Relaxed point defects in NbN (P63/mmc)

Each is one defect in a periodic cell, named by the atoms that it adds and removes. Nearby atoms may have rearranged, and its site needn't be the most stable one. Unless it was free, the lattice is the bulk crystal's, which may come from another functional.

Tc in place of one Nb atom (N32Nb31Tc), relaxed in r2SCAN:
64
Lattice="7.4244 2.5719 -5.5804 -1.4849 7.7156 -5.5804 -1.4849 7.7156 5.5804" pbc="T T T"
Nb 4.467 9.437 -9.766
N 4.453 7.727 -8.375
N 4.48 12.845 -8.389
Nb 2.969 8.575 -6.975
Nb 5.94 8.567 -6.973
Nb 4.454 11.142 -6.975
N 2.979 5.141 -5.575
N 5.965 5.129 -5.562
N -1.485 7.744 -5.561
N 1.479 7.719 -5.574
N 4.462 7.709 -5.575
N -0.025 10.273 -5.561
N 2.963 10.283 -5.577
N 4.454 12.86 -5.583
Nb 1.485 4.286 -4.185
Nb 4.466 4.295 -4.185
Nb 5.938 6.844 -4.185
Nb -0.014 6.863 -4.185
Nb 2.969 6.859 -4.185
Tc -1.484 9.43 -4.185
Nb 1.474 9.44 -4.185
Nb 4.455 9.431 -4.185
Nb 0.001 11.988 -4.185
Nb 2.967 12.002 -4.185
Nb 1.483 14.575 -4.185
Nb 4.453 14.576 -4.185
N 1.485 2.571 -2.786
N 4.463 2.577 -2.795
N 2.979 5.141 -2.795
N 0.001 5.152 -2.794
N -1.485 7.744 -2.809
N 1.479 7.719 -2.797
N 4.462 7.709 -2.795
N -0.025 10.273 -2.809
N 2.963 10.283 -2.794
N 1.475 12.855 -2.795
N 4.454 12.86 -2.788
Nb 1.489 0.855 -1.393
Nb 0.002 3.431 -1.395
Nb 2.975 3.432 -1.398
Nb 1.483 6.001 -1.396
Nb 4.451 6.003 -1.392
Nb 0.004 8.571 -1.397
Nb 2.969 8.575 -1.396
Nb 5.94 8.567 -1.398
Nb -1.483 11.147 -1.395
Nb 1.49 11.148 -1.393
Nb 4.454 11.142 -1.395
Nb -0.002 13.716 -1.394
Nb 2.966 13.719 -1.398
N 0 5.134 0.005
N 2.96 5.14 0.005
N -1.485 7.716 -0.004
N 1.482 7.718 0
N 4.453 7.727 0.005
N 0 10.287 -0.004
N 2.979 10.292 0.005
N -1.484 12.867 0.003
Nb -0.001 6.855 1.395
Nb -1.487 9.431 1.395
Nb 1.487 9.432 1.395
N 0 5.134 2.786
N -1.485 7.716 2.794
N 1.482 7.718 2.79
